Tetragonal RbScCuN2 from first principles

The formula and the starting structure were drawn at random, so another structure may well be more stable.

How was it computed?
The geometry is from LDA (VASP, 520 eV cutoff) under symmetry constraints. Values from the machine-learned potential SevenNet-0 follow a separate relaxation.

Computing times, on virtual CPUs of a shared server
Method | k-points | One run
LDA (VASP) | 9×9×6 | 3.1 min on 1 CPU
LAK (VASP) | 9×9×6 | 22 min on 1 CPU
SevenNet-0 | n/a | under 1 s on 1 CPU
One run is the wall time to compute the 5-atom cell from scratch, at fixed geometry with those k-points, plus any analysis of its bands, orbitals and charges, which differs between methods.

The density of states is a broadened average over interpolated bands, and can be 20% or more from the value at the Fermi level itself.

Where are the atoms?
The crystal is tetragonal (P-4m2). Its primitive cell in JSON:
{"lattice_angstrom": [[3.7777, 0.0, 0.0], [0.0, 3.7777, 0.0], [0.0, 0.0, 6.1721]], "species": ["N", "N", "Sc", "Cu", "Rb"], "fractional": [[0.5, 0.0, 0.8679], [0.0, 0.5, 0.1321], [0.5, 0.5, 0.0], [0.0, 0.0, 0.0], [0.0, 0.0, 0.5]]}

What does the calculation predict?
Formation energy (eV/atom): LDA gives −0.651, SevenNet-0 gives −0.397
Volume per atom (Å³): LDA gives 17.62, SevenNet-0 gives 18.81
Density of states at E_F (states/eV per atom): LDA gives 0.69

It has no band gap in LDA, and the states at the Fermi level are mainly N p and Cu d.

What is known of its stability?
At 0 K, SevenNet-0 finds it unstable, with imaginary vibration at the zone centre (down to 50i cm⁻¹).